Relaxed point defects in Ca2TeSe (R-3m)

Each is one defect in a periodic cell, named by the atoms that it adds and removes. Nearby atoms may have rearranged, and its site needn't be the most stable one. Unless it was free, the lattice is the bulk crystal's, which may come from another functional.

One Se vacancy (Ca24Se11Te12, charge +2), loosely relaxed in r2SCAN+rVV10:
47
Lattice="-8.6549 2.4984 -7.0943 -2.1637 -8.7446 -7.0943 -10.8186 1.2492 7.0943" pbc="T T T"
Se -10.817 -3.749 -10.647
Ca -10.812 -6.238 -8.974
Ca -6.53 -6.236 -8.991
Ca -12.951 -2.492 -8.989
Ca -8.667 -2.533 -8.992
Te -17.347 -4.982 -7.171
Te -10.796 -1.151 -7.155
Te -12.946 -5.005 -7.024
Te -8.701 -5.02 -7.005
Te -4.426 -4.964 -7.044
Te -6.516 -1.343 -7.04
Te -15.05 -1.189 -7.038
Ca -8.449 -7.616 -5.324
Ca -10.822 -3.504 -5.324
Ca -4.292 -7.498 -5.207
Ca -19.479 -3.748 -5.222
Ca -15.159 -3.741 -5.223
Ca -12.929 0.033 -5.161
Ca -8.646 0.04 -5.204
Ca -6.53 -3.769 -5.119
Se -15.116 -6.22 -3.587
Se -17.336 -2.509 -3.565
Se -12.968 -2.521 -3.552
Se -4.329 -2.495 -3.551
Se -15.161 1.277 -3.551
Se -6.495 1.256 -3.551
Se -6.522 -6.266 -3.513
Se -8.688 -2.51 -3.515
Se -10.794 1.269 -3.536
Ca -2.127 -1.223 -1.982
Ca -15.2 -1.277 -1.941
Ca -10.815 -1.234 -1.88
Ca -6.471 -1.219 -1.894
Ca -12.971 2.5 -1.879
Ca -13.191 -4.869 -1.775
Ca -17.307 2.263 -1.779
Ca -8.453 -4.876 -1.743
Te -12.936 -7.466 -0.097
Te -10.827 -3.781 -0.075
Te -13.077 -0.049 -0.068
Te -4.235 -0.027 -0.06
Te -8.645 0.04 0.067
Ca -11.023 1.133 1.734
Ca -13.004 -2.521 1.884
Ca -8.66 -2.506 1.871
Ca -15.178 1.249 1.886
Se -10.786 -1.232 3.508

One Se vacancy (Ca24Se11Te12, charge +1, atomic moments summing to 0.2 μB), relaxed in r2SCAN+rVV10:
47
Lattice="-8.6549 2.4984 -7.0943 -2.1637 -8.7446 -7.0943 -10.8186 1.2492 7.0943" pbc="T T T"
Se -10.819 -3.746 -10.646
Ca -10.813 -6.239 -8.982
Ca -6.513 -6.24 -8.99
Ca -12.965 -2.494 -8.987
Ca -8.662 -2.516 -8.989
Te -17.33 -4.987 -7.137
Te -12.963 -5 -7.061
Te -4.364 -4.987 -7.085
Te -6.503 -1.28 -7.082
Te -15.11 -1.225 -7.079
Te -10.809 -1.212 -7.113
Te -8.675 -5.006 -7.049
Ca -8.568 -7.545 -5.245
Ca -4.309 -7.496 -5.208
Ca -6.503 -3.751 -5.173
Ca -19.479 -3.748 -5.215
Ca -15.156 -3.743 -5.216
Ca -10.821 -3.643 -5.246
Ca -12.962 0.015 -5.185
Ca -8.65 0.024 -5.207
Se -15.138 -6.232 -3.568
Se -17.323 -2.503 -3.557
Se -12.977 -2.505 -3.551
Se -4.329 -2.495 -3.551
Se -15.153 1.262 -3.551
Se -6.493 1.253 -3.552
Se -6.501 -6.253 -3.534
Se -8.669 -2.497 -3.535
Se -10.806 1.261 -3.546
Ca -13.07 -4.941 -1.857
Ca -15.167 -1.259 -1.917
Ca -10.815 -1.237 -1.887
Ca -6.482 -1.23 -1.893
Ca -2.153 -1.24 -1.929
Ca -17.308 2.4 -1.856
Ca -12.973 2.501 -1.887
Ca -8.567 -4.942 -1.839
Te -12.962 -7.479 -0.053
Te -10.823 -3.765 -0.043
Te -13.017 -0.015 -0.024
Te -8.653 0.026 0.035
Te -4.294 -0.005 -0.019
Ca -10.908 1.202 1.832
Ca -12.994 -2.511 1.884
Ca -8.659 -2.503 1.878
Ca -15.165 1.251 1.886
Se -10.806 -1.243 3.527

One Te vacancy (Ca24Se12Te11, charge +2), relaxed in r2SCAN+rVV10:
47
Lattice="-8.6549 2.4984 -7.0943 -2.1637 -8.7446 -7.0943 -10.8186 1.2492 7.0943" pbc="T T T"
Se -10.82 -3.781 -10.681
Ca -10.822 -6.254 -8.98
Ca -6.48 -6.251 -8.982
Ca -12.982 -2.491 -8.963
Ca -8.65 -2.491 -8.982
Te -4.285 -5.074 -7.098
Te -17.412 -5.011 -7.083
Te -12.986 -4.986 -7.099
Te -8.655 -5 -7.113
Te -10.755 -1.166 -7.114
Ca -8.648 -7.491 -5.232
Ca -6.51 -3.763 -5.232
Ca -15.151 -3.743 -5.233
Ca -10.809 -3.748 -5.233
Ca -12.961 0.01 -5.234
Ca -4.455 -7.422 -5.065
Ca -19.342 -3.678 -5.051
Ca -8.652 -0.152 -5.067
Se -12.971 -2.458 -3.588
Se -4.372 -2.527 -3.591
Se -15.103 1.233 -3.588
Se -10.782 1.266 -3.59
Se -6.518 1.257 -3.587
Se -15.115 -6.259 -3.514
Se -10.85 -6.268 -3.511
Se -6.531 -6.236 -3.513
Se -17.261 -2.475 -3.51
Se -8.661 -2.543 -3.513
Ca -12.982 -4.849 -2.036
Ca -2.291 -1.324 -2.049
Ca -17.179 2.419 -2.035
Ca -8.672 -5.011 -1.867
Ca -10.825 -1.255 -1.868
Ca -6.481 -1.258 -1.868
Ca -15.123 -1.239 -1.869
Ca -12.986 2.489 -1.868
Te -10.879 -3.837 0.011
Te -6.49 -3.749 -0.002
Te -12.978 -0.003 0.012
Te -8.647 -0.015 -0.001
Te -4.221 0.01 -0.018
Te -17.349 0.07 -0.003
Ca -12.983 -2.512 1.88
Ca -8.653 -2.511 1.863
Ca -15.153 1.249 1.88
Ca -10.812 1.252 1.879
Se -10.814 -1.22 3.58

One interstitial Te atom (Ca24Se12Te13, charge -1, atomic moments summing to 0.5 μB), relaxed in r2SCAN+rVV10:
49
Lattice="-8.6549 2.4984 -7.0943 -2.1637 -8.7446 -7.0943 -10.8186 1.2492 7.0943" pbc="T T T"
Se -10.672 -3.724 -10.76
Ca -12.776 -2.574 -9.13
Ca -10.704 -6.181 -9.034
Ca -6.421 -6.211 -9.003
Ca -8.585 -2.46 -9.003
Te -12.931 -4.958 -7.156
Te -17.177 -4.85 -7.191
Te -10.775 -1.185 -7.18
Te -8.592 -4.965 -7.126
Te -15.014 -1.178 -6.235
Ca -8.589 -7.526 -5.305
Ca -4.226 -7.459 -5.325
Ca -19.333 -3.667 -5.271
Ca -10.809 -3.682 -5.307
Ca -8.569 0.067 -5.324
Ca -6.479 -3.741 -5.164
Ca -15.054 -3.824 -5.098
Ca -12.728 0.143 -5.095
Se -6.417 -6.426 -3.796
Se -8.773 -2.347 -3.799
Te -4.056 -2.345 -3.782
Se -10.835 -6.259 -3.688
Se -6.395 1.365 -3.668
Se -15.052 -6.225 -3.559
Se -10.629 1.356 -3.575
Se -17.305 -2.498 -3.496
Se -12.831 -2.497 -3.505
Se -15.067 1.374 -3.507
Ca -8.736 -5.048 -2.177
Ca -15.063 -1.203 -2.015
Ca -10.705 -1.207 -1.974
Ca -6.453 -1.03 -2.04
Ca -12.887 2.57 -1.974
Ca -12.886 -4.941 -1.926
Ca -2.008 -1.162 -1.891
Ca -17.209 2.551 -1.926
Se -6.447 -3.719 -1.831
Te -12.84 -7.416 -0.054
Te -15.073 -3.688 -0.07
Te -10.625 -3.712 -0.101
Te -17.216 0.035 -0.07
Te -8.594 0.023 -0.061
Te -4.251 -0.002 -0.085
Te -12.878 0.057 -0.149
Ca -12.777 -2.491 1.699
Ca -15.034 1.419 1.7
Ca -10.789 1.265 1.805
Ca -8.674 -2.385 1.994
Se -10.751 -1.183 3.536

Se in place of one Ca atom (Ca23Se13Te12, charge +2), loosely relaxed in r2SCAN+rVV10:
48
Lattice="-8.6549 2.4984 -7.0943 -2.1637 -8.7446 -7.0943 -10.8186 1.2492 7.0943" pbc="T T T"
Se -10.813 -3.778 -10.596
Ca -6.457 -6.304 -9.027
Ca -12.958 -2.446 -9.035
Ca -8.688 -2.438 -9.027
Se -10.834 -6.248 -8.676
Te -12.834 -5.095 -7.283
Te -8.828 -5.096 -7.278
Te -17.255 -4.997 -7.093
Te -4.385 -5.014 -7.078
Te -10.821 -1.251 -7.082
Te -6.533 -1.289 -7.079
Ca -8.625 -7.514 -5.156
Ca -4.304 -7.512 -5.176
Ca -19.493 -3.761 -5.177
Ca -10.821 -3.71 -5.155
Ca -12.994 -0.006 -5.22
Ca -8.658 0.032 -5.175
Ca -15.235 -3.696 -5.125
Ca -6.406 -3.696 -5.116
Se -15.121 -6.23 -3.585
Se -10.823 -6.248 -3.583
Se -6.503 -6.222 -3.57
Se -13.016 -2.523 -3.581
Se -8.642 -2.519 -3.569
Se -15.185 1.234 -3.581
Se -17.333 -2.511 -3.509
Se -4.285 -2.472 -3.548
Se -10.793 1.266 -3.496
Se -6.513 1.267 -3.502
Ca -10.876 -1.266 -1.964
Ca -13.027 2.463 -1.965
Ca -12.981 -4.993 -1.878
Ca -8.663 -5 -1.903
Ca -15.16 -1.258 -1.855
Ca -6.436 -1.253 -1.941
Ca -2.137 -1.232 -1.872
Ca -17.307 2.501 -1.878
Te -8.669 0.182 -0.192
Te -12.961 -7.48 -0.001
Te -6.5 -3.752 -0.006
Te -10.795 -3.7 0.004
Te -12.97 0.01 -0.02
Te -4.332 -0.001 0.011
Ca -12.982 -2.488 1.866
Ca -15.141 1.249 1.867
Ca -10.851 1.233 1.933
Ca -8.655 -2.6 1.968
Se -10.793 -1.235 3.508

Se in place of one Ca atom (Ca23Se13Te12, charge -2), loosely relaxed in r2SCAN+rVV10:
48
Lattice="-8.6549 2.4984 -7.0943 -2.1637 -8.7446 -7.0943 -10.8186 1.2492 7.0943" pbc="T T T"
Se -10.832 -3.617 -10.691
Ca -6.729 -6.271 -8.97
Ca -12.924 -2.562 -8.933
Ca -8.729 -2.529 -8.935
Te -2.201 -8.711 -7.073
Te -17.324 -4.975 -7.126
Te -4.391 -5.006 -7.103
Te -6.538 -1.224 -7.063
Te -12.991 -5.016 -7.05
Te -8.684 -4.937 -6.992
Te -15.185 -1.325 -7.044
Te -10.817 -1.206 -7.02
Ca -19.541 -3.501 -5.283
Ca -8.689 -7.453 -5.191
Ca -15.172 -3.804 -5.161
Ca -10.86 -3.749 -5.201
Ca -6.519 -3.732 -5.187
Ca -13.056 -0.006 -5.192
Ca -4.318 -7.495 -5.115
Ca -8.619 0.147 -4.955
Se -6.125 1.511 -4.126
Se -11.034 1.24 -3.624
Se -15.178 -6.261 -3.488
Se -10.857 -6.23 -3.494
Se -6.495 -6.22 -3.517
Se -17.344 -2.458 -3.518
Se -13.023 -2.489 -3.509
Se -8.67 -2.526 -3.519
Se -4.345 -2.489 -3.514
Se -15.202 1.27 -3.51
Se -7.65 1.095 -2.191
Ca -10.759 -1.121 -1.952
Ca -13.031 -4.97 -1.867
Ca -8.68 -4.998 -1.897
Ca -15.198 -1.24 -1.867
Ca -17.348 2.506 -1.858
Ca -12.948 2.532 -1.885
Ca -6.506 -1.381 -1.781
Ca -2.192 -1.245 -1.84
Te -10.839 -3.628 -0.072
Te -12.951 -0.018 -0.051
Te -4.354 0.009 0.031
Te -8.761 -0.026 0.198
Ca -15.017 1.156 1.793
Ca -13.025 -2.478 1.893
Ca -10.872 1.306 1.944
Ca -8.681 -2.506 1.955
Se -10.861 -1.228 3.585

Se in place of one Ca atom (Ca23Se13Te12, charge -4), relaxed in r2SCAN+rVV10:
48
Lattice="-8.6549 2.4984 -7.0943 -2.1637 -8.7446 -7.0943 -10.8186 1.2492 7.0943" pbc="T T T"
Ca -12.762 -5.15 -11.942
Se -10.769 -3.138 -10.676
Se -10.862 -6.273 -10.257
Ca -12.903 -2.495 -8.957
Ca -6.476 -6.279 -8.93
Ca -8.675 -2.47 -8.929
Te -17.366 -4.975 -7.075
Te -12.993 -4.976 -7.079
Te -8.633 -4.985 -7.061
Te -4.308 -5.027 -7.05
Te -6.505 -1.213 -7.053
Te -10.789 -1.189 -7.006
Ca -8.66 -7.49 -5.254
Ca -10.818 -3.754 -5.254
Ca -13.188 -0.116 -5.287
Ca -15.169 -3.801 -5.206
Ca -6.49 -3.742 -5.193
Ca -8.675 0.269 -4.853
Ca -19.728 -3.894 -4.804
Se -10.79 -6.229 -3.551
Se -11.405 0.916 -3.577
Se -5.934 0.988 -3.58
Se -15.05 -6.272 -3.545
Se -6.484 -6.24 -3.521
Se -13.047 -2.59 -3.534
Se -17.316 -2.501 -3.511
Se -8.649 -2.492 -3.52
Se -4.329 -2.499 -3.531
Se -15.263 1.242 -3.531
Ca -12.982 -5.01 -1.872
Ca -8.681 -5.011 -1.908
Ca -15.176 -1.265 -1.87
Ca -10.802 -1.265 -1.898
Ca -6.451 -1.18 -1.864
Ca -2.167 -1.25 -1.88
Ca -17.324 2.509 -1.868
Ca -12.993 2.524 -1.897
Te -6.577 -3.794 -0.05
Te -12.927 0.032 -0.077
Te -10.829 -3.805 0.018
Te -8.645 -0.017 0.015
Te -4.259 -0.002 0.088
Ca -12.969 -2.32 1.804
Ca -14.986 1.172 1.803
Ca -10.743 1.292 1.84
Ca -8.715 -2.49 1.891
Se -10.796 -1.153 3.552
Te -10.823 1.253 7.046

Se in place of one Ca atom (Ca23Se13Te12, charge +1, atomic moments summing to 0.6 μB), relaxed in r2SCAN+rVV10:
48
Lattice="-8.6549 2.4984 -7.0943 -2.1637 -8.7446 -7.0943 -10.8186 1.2492 7.0943" pbc="T T T"
Se -10.815 -3.653 -10.703
Ca -6.478 -6.339 -9.084
Ca -12.917 -2.45 -9.089
Ca -8.728 -2.439 -9.084
Se -10.812 -6.238 -7.874
Te -13.072 -4.975 -7.168
Te -8.571 -4.948 -7.157
Te -17.253 -4.985 -7.131
Te -4.4 -5.025 -7.111
Te -10.816 -1.266 -7.104
Te -6.552 -1.294 -7.112
Ca -8.613 -7.516 -5.173
Ca -19.519 -3.774 -5.156
Ca -10.817 -3.703 -5.172
Ca -12.99 -0.004 -5.245
Ca -4.274 -7.529 -5.148
Ca -15.234 -3.701 -5.128
Ca -6.409 -3.698 -5.113
Ca -8.657 0.064 -5.148
Se -15.114 -6.249 -3.583
Se -10.817 -6.246 -3.622
Se -6.487 -6.236 -3.569
Se -13.028 -2.527 -3.584
Se -8.646 -2.499 -3.569
Se -4.275 -2.466 -3.573
Se -15.196 1.225 -3.584
Se -10.904 1.201 -3.601
Se -6.408 1.207 -3.608
Se -17.341 -2.515 -3.525
Ca -10.891 -1.238 -2.02
Ca -6.417 -1.213 -1.996
Ca -13.011 2.43 -2.021
Ca -12.986 -4.988 -1.894
Ca -8.652 -4.995 -1.926
Ca -15.169 -1.262 -1.866
Ca -2.142 -1.235 -1.885
Ca -17.305 2.493 -1.893
Te -8.677 -0.079 -0.077
Te -12.956 -7.477 -0.022
Te -10.783 -3.701 -0.039
Te -6.494 -3.744 -0.039
Te -12.966 0.011 -0.044
Te -4.339 0.01 -0.01
Ca -12.981 -2.5 1.829
Ca -15.149 1.254 1.829
Ca -10.855 1.228 1.918
Ca -8.663 -2.594 1.966
Se -10.807 -1.218 3.512

Se in place of one Ca atom (Ca23Se13Te12, charge -1, atomic moments summing to 0.6 μB), relaxed in r2SCAN+rVV10:
48
Lattice="-8.6549 2.4984 -7.0943 -2.1637 -8.7446 -7.0943 -10.8186 1.2492 7.0943" pbc="T T T"
Te -10.841 -6.223 -14.15
Se -10.821 -3.631 -10.682
Ca -12.932 -2.553 -8.956
Ca -6.508 -6.176 -8.915
Ca -8.714 -2.535 -8.946
Te -17.344 -4.988 -7.061
Te -12.98 -5.015 -7.076
Te -8.674 -4.993 -7.057
Te -4.321 -4.975 -7.071
Te -10.824 -1.219 -7.052
Te -6.525 -1.226 -7.06
Ca -8.646 -7.43 -5.163
Ca -15.14 -3.767 -5.201
Ca -10.843 -3.774 -5.234
Ca -6.519 -3.752 -5.206
Ca -19.531 -3.587 -5.209
Ca -13.072 -0.008 -5.232
Ca -4.314 -7.484 -5.121
Ca -8.693 0.054 -5.071
Se -6.187 1.404 -3.805
Se -11.055 1.229 -3.647
Se -15.17 -6.232 -3.489
Se -10.839 -6.231 -3.496
Se -6.494 -6.223 -3.509
Se -17.309 -2.467 -3.518
Se -13.01 -2.49 -3.531
Se -8.673 -2.542 -3.545
Se -4.341 -2.486 -3.522
Se -15.195 1.276 -3.528
Se -8.107 1.146 -2.201
Ca -10.795 -1.178 -1.975
Ca -12.994 -4.964 -1.861
Ca -8.677 -5.003 -1.879
Ca -6.523 -1.285 -1.893
Ca -15.159 -1.223 -1.864
Ca -17.336 2.508 -1.857
Ca -12.961 2.534 -1.868
Ca -2.188 -1.236 -1.848
Te -6.529 -3.761 -0.007
Te -10.816 -3.661 -0.033
Te -12.933 -0.002 -0.024
Te -4.383 0.028 -0.006
Te -8.747 -0.004 0.178
Ca -15.047 1.165 1.829
Ca -12.984 -2.473 1.917
Ca -8.661 -2.549 1.96
Ca -10.881 1.353 1.961
Se -10.825 -1.209 3.564

Se in place of one Ca atom (Ca23Se13Te12, charge -3, atomic moments summing to 0.6 μB), relaxed in r2SCAN+rVV10:
48
Lattice="-8.6549 2.4984 -7.0943 -2.1637 -8.7446 -7.0943 -10.8186 1.2492 7.0943" pbc="T T T"
Se -10.747 -3.285 -10.672
Se -11.11 -6.477 -10.225
Ca -12.907 -2.507 -8.957
Ca -6.466 -6.251 -8.927
Ca -8.657 -2.477 -8.931
Te -17.373 -4.96 -7.059
Te -12.991 -4.973 -7.07
Te -8.644 -4.989 -7.075
Te -6.486 -1.213 -7.054
Te -4.294 -5.014 -7.048
Te -10.788 -1.195 -7.024
Ca -13.161 -0.096 -5.29
Ca -8.658 -7.485 -5.247
Ca -15.157 -3.782 -5.198
Ca -10.815 -3.755 -5.249
Ca -6.492 -3.747 -5.198
Ca -8.639 0.168 -4.982
Ca -4.157 -7.587 -4.948
Ca -19.702 -3.878 -4.898
Se -11.347 0.971 -3.564
Se -6.032 1.091 -3.577
Se -15.062 -6.258 -3.531
Se -10.786 -6.225 -3.543
Se -6.475 -6.24 -3.522
Se -13.018 -2.55 -3.528
Se -17.314 -2.499 -3.518
Se -8.645 -2.483 -3.524
Se -4.324 -2.491 -3.524
Se -15.219 1.246 -3.524
Ca -12.97 -4.993 -1.88
Ca -8.671 -5.003 -1.904
Ca -15.159 -1.259 -1.871
Ca -10.781 -1.265 -1.864
Ca -6.466 -1.165 -1.863
Ca -2.162 -1.243 -1.881
Ca -17.308 2.512 -1.878
Ca -13.001 2.548 -1.854
Te -6.558 -3.781 -0.051
Te -12.98 -7.486 -0.043
Te -10.823 -3.806 0.03
Te -12.936 0.026 -0.044
Te -8.641 -0.02 0.035
Te -4.262 0.006 0.073
Ca -12.955 -2.362 1.847
Ca -15.009 1.207 1.842
Ca -8.694 -2.49 1.901
Ca -10.748 1.291 1.854
Se -10.796 -1.173 3.566

Ca in place of one Se atom (Ca25Se11Te12, charge +2), loosely relaxed in r2SCAN+rVV10:
48
Lattice="-8.6549 2.4984 -7.0943 -2.1637 -8.7446 -7.0943 -10.8186 1.2492 7.0943" pbc="T T T"
Se -10.809 -3.769 -10.594
Ca -10.817 -6.246 -8.984
Ca -6.527 -6.247 -8.97
Ca -12.946 -2.475 -8.957
Ca -8.672 -2.529 -8.971
Te -10.791 -1.073 -7.192
Te -17.303 -4.998 -7.106
Te -4.386 -5.026 -7.086
Te -6.545 -1.283 -7.085
Te -15.121 -1.234 -7.074
Te -12.911 -5.02 -6.922
Te -8.716 -5.029 -6.902
Ca -8.139 -7.753 -5.21
Ca -4.235 -7.507 -5.192
Ca -19.473 -3.747 -5.22
Ca -15.184 -3.732 -5.185
Ca -10.784 -3.168 -5.212
Ca -12.977 0.004 -5.166
Ca -8.62 0.087 -5.19
Ca -6.468 -3.733 -5.128
Ca -10.841 -6.256 -4.985
Se -15.193 -6.217 -3.572
Se -6.403 -6.264 -3.474
Se -17.37 -2.534 -3.534
Se -12.997 -2.467 -3.525
Se -4.315 -2.491 -3.542
Se -8.627 -2.413 -3.474
Se -15.126 1.219 -3.526
Se -10.809 1.256 -3.506
Se -6.504 1.269 -3.501
Ca -2.084 -1.202 -1.999
Ca -13.018 -4.953 -1.871
Ca -8.616 -4.976 -1.857
Ca -15.261 -1.317 -1.942
Ca -6.454 -1.228 -1.863
Ca -17.289 2.446 -1.872
Ca -10.817 -1.224 -1.832
Ca -12.961 2.487 -1.831
Te -13.177 -0.113 -0.109
Te -4.164 -0.064 -0.095
Te -12.937 -7.471 -0.046
Te -10.817 -3.742 -0.013
Te -8.643 0.072 0.174
Ca -11.33 0.954 1.802
Ca -13.028 -2.583 1.892
Ca -8.662 -2.541 1.91
Ca -15.24 1.252 1.893
Se -10.818 -1.304 3.524

Ca in place of one Se atom (Ca25Se11Te12, charge +4), loosely relaxed in r2SCAN+rVV10:
48
Lattice="-8.6549 2.4984 -7.0943 -2.1637 -8.7446 -7.0943 -10.8186 1.2492 7.0943" pbc="T T T"
Se -10.81 -3.761 -10.598
Ca -6.52 -6.262 -8.991
Ca -10.81 -6.24 -9.027
Ca -12.927 -2.452 -8.969
Ca -8.685 -2.514 -8.991
Te -17.33 -4.991 -7.151
Te -10.778 -1.023 -7.224
Te -4.486 -4.99 -7.013
Te -6.565 -1.389 -7.014
Te -15.03 -1.181 -7.002
Te -12.912 -5.018 -6.906
Te -8.731 -5.037 -6.838
Ca -8.067 -7.785 -5.278
Ca -10.778 -3.087 -5.281
Ca -4.225 -7.508 -5.19
Ca -10.858 -6.266 -5.201
Ca -19.476 -3.749 -5.222
Ca -15.197 -3.725 -5.186
Ca -8.619 0.095 -5.193
Ca -12.926 0.03 -5.131
Ca -6.491 -3.747 -5.03
Se -15.114 -6.205 -3.593
Se -17.389 -2.543 -3.54
Se -12.974 -2.526 -3.529
Se -4.298 -2.481 -3.541
Se -15.164 1.269 -3.53
Se -10.796 1.263 -3.495
Se -6.5 1.264 -3.504
Se -6.466 -6.268 -3.439
Se -8.663 -2.464 -3.441
Ca -15.301 -1.338 -1.962
Ca -2.055 -1.189 -2.04
Ca -6.422 -1.224 -1.877
Ca -10.84 -1.238 -1.845
Ca -12.983 2.474 -1.844
Ca -8.432 -4.868 -1.679
Ca -13.212 -4.84 -1.72
Ca -17.29 2.223 -1.722
Te -13.23 -0.144 -0.16
Te -12.903 -7.448 -0.109
Te -10.823 -3.766 -0.056
Te -4.107 -0.077 -0.131
Te -8.637 0.067 0.188
Ca -11.396 0.917 1.701
Ca -13.038 -2.581 1.888
Ca -8.661 -2.555 1.909
Ca -15.245 1.242 1.887
Se -10.765 -1.242 3.5

Ca in place of one Se atom (Ca25Se11Te12, charge +3, atomic moments summing to 0.2 μB), loosely relaxed in r2SCAN+rVV10:
48
Lattice="-8.6549 2.4984 -7.0943 -2.1637 -8.7446 -7.0943 -10.8186 1.2492 7.0943" pbc="T T T"
Se -10.809 -3.764 -10.592
Ca -6.518 -6.257 -8.979
Ca -10.814 -6.244 -9.014
Ca -12.94 -2.46 -8.966
Ca -8.676 -2.517 -8.977
Te -10.789 -1.057 -7.199
Te -17.313 -4.996 -7.12
Te -4.421 -5.015 -7.06
Te -6.549 -1.32 -7.058
Te -15.089 -1.217 -7.049
Te -12.92 -5.013 -6.915
Te -8.709 -5.028 -6.879
Ca -8.107 -7.773 -5.227
Ca -4.23 -7.505 -5.191
Ca -10.836 -6.255 -5.158
Ca -19.477 -3.749 -5.219
Ca -15.195 -3.725 -5.181
Ca -10.786 -3.133 -5.228
Ca -12.963 0.012 -5.153
Ca -8.616 0.092 -5.192
Ca -6.468 -3.733 -5.093
Se -15.159 -6.214 -3.578
Se -6.43 -6.265 -3.459
Se -17.381 -2.538 -3.533
Se -12.991 -2.489 -3.522
Se -4.305 -2.485 -3.541
Se -8.642 -2.435 -3.461
Se -15.144 1.237 -3.522
Se -10.806 1.257 -3.502
Se -6.501 1.266 -3.499
Ca -2.075 -1.197 -2.006
Ca -15.278 -1.325 -1.943
Ca -6.437 -1.23 -1.871
Ca -13.092 -4.913 -1.81
Ca -8.549 -4.935 -1.788
Ca -10.831 -1.23 -1.835
Ca -17.291 2.363 -1.809
Ca -12.973 2.477 -1.835
Te -12.926 -7.461 -0.068
Te -13.197 -0.124 -0.123
Te -4.146 -0.069 -0.103
Te -10.82 -3.752 -0.026
Te -8.639 0.063 0.18
Ca -11.357 0.937 1.77
Ca -13.032 -2.584 1.89
Ca -8.661 -2.552 1.912
Ca -15.243 1.25 1.891
Se -10.797 -1.277 3.518

Ca in place of one Se atom (Ca25Se11Te12, charge +1, atomic moments summing to 0.3 μB), relaxed in r2SCAN+rVV10:
48
Lattice="-8.6549 2.4984 -7.0943 -2.1637 -8.7446 -7.0943 -10.8186 1.2492 7.0943" pbc="T T T"
Se -10.809 -3.771 -10.598
Ca -10.82 -6.247 -8.978
Ca -6.524 -6.243 -8.957
Ca -8.669 -2.531 -8.956
Ca -12.96 -2.491 -8.947
Te -10.803 -1.099 -7.173
Te -17.296 -4.994 -7.101
Te -4.357 -5.033 -7.093
Te -6.537 -1.258 -7.094
Te -15.148 -1.248 -7.09
Te -12.914 -5.032 -6.932
Te -8.715 -5.03 -6.909
Ca -8.198 -7.792 -5.154
Ca -4.242 -7.508 -5.208
Ca -19.469 -3.744 -5.228
Ca -15.166 -3.732 -5.178
Ca -6.463 -3.73 -5.156
Ca -10.843 -3.205 -5.156
Ca -12.985 -0.002 -5.189
Ca -8.624 0.084 -5.208
Ca -10.807 -6.238 -4.936
Se -15.216 -6.231 -3.56
Se -6.392 -6.264 -3.493
Se -17.366 -2.531 -3.531
Se -4.322 -2.494 -3.538
Se -13.041 -2.387 -3.511
Se -8.619 -2.4 -3.496
Se -15.078 1.142 -3.509
Se -10.804 1.259 -3.52
Se -6.505 1.272 -3.505
Ca -12.969 -4.924 -1.951
Ca -2.102 -1.213 -1.966
Ca -17.244 2.472 -1.952
Ca -8.654 -4.993 -1.903
Ca -15.252 -1.312 -1.913
Ca -6.474 -1.231 -1.854
Ca -10.814 -1.216 -1.836
Ca -12.952 2.486 -1.833
Te -12.924 -7.461 -0.072
Te -13.154 -0.1 -0.082
Te -4.19 -0.06 -0.079
Te -10.81 -3.733 -0.004
Te -8.651 0.076 0.161
Ca -11.294 0.969 1.835
Ca -13.021 -2.575 1.891
Ca -8.652 -2.522 1.918
Ca -15.231 1.255 1.889
Se -10.843 -1.321 3.539

Ca in place of one Te atom (Ca25Se12Te11, charge +2), relaxed in r2SCAN+rVV10:
48
Lattice="-8.6549 2.4984 -7.0943 -2.1637 -8.7446 -7.0943 -10.8186 1.2492 7.0943" pbc="T T T"
Se -10.804 -3.756 -10.608
Ca -10.796 -6.28 -8.974
Ca -6.463 -6.26 -9.03
Ca -8.604 -2.513 -8.998
Ca -12.979 -2.489 -8.909
Ca -3.093 -8.263 -7.377
Te -17.353 -5.004 -7.066
Te -12.965 -5.005 -7.087
Te -8.619 -5.042 -7.14
Te -10.728 -1.141 -7.137
Ca -6.541 -3.795 -5.267
Ca -10.746 -3.715 -5.293
Ca -8.623 -7.513 -5.219
Ca -15.14 -3.739 -5.247
Ca -12.953 0.056 -5.233
Ca -19.445 -3.78 -5.136
Ca -8.58 -0.031 -5.144
Ca -4.513 -7.371 -4.741
Se -4.436 -2.619 -3.681
Se -12.939 -2.371 -3.665
Se -10.77 -6.246 -3.592
Se -17.269 -2.526 -3.553
Se -8.647 -2.5 -3.559
Se -15.126 1.252 -3.555
Se -6.448 1.219 -3.539
Se -10.799 1.252 -3.535
Se -15.024 -6.32 -3.439
Se -6.604 -6.201 -3.436
Ca -2.336 -1.553 -2.28
Ca -12.791 -4.709 -2.226
Ca -8.678 -4.975 -1.859
Ca -15.122 -1.259 -1.901
Ca -6.469 -1.273 -1.903
Ca -10.777 -1.233 -1.883
Ca -17.279 2.48 -1.933
Ca -13.021 2.459 -1.816
Te -15.024 -3.965 -0.03
Te -10.844 -3.826 -0.005
Te -6.468 -3.727 0
Te -17.29 -0.01 -0.021
Te -12.965 -0.049 0.021
Te -8.59 -0.036 -0.005
Te -4.09 0.001 -0.038
Ca -12.96 -2.582 1.839
Ca -8.627 -2.527 1.877
Ca -15.15 1.234 1.851
Ca -10.759 1.22 1.872
Se -10.787 -1.29 3.506
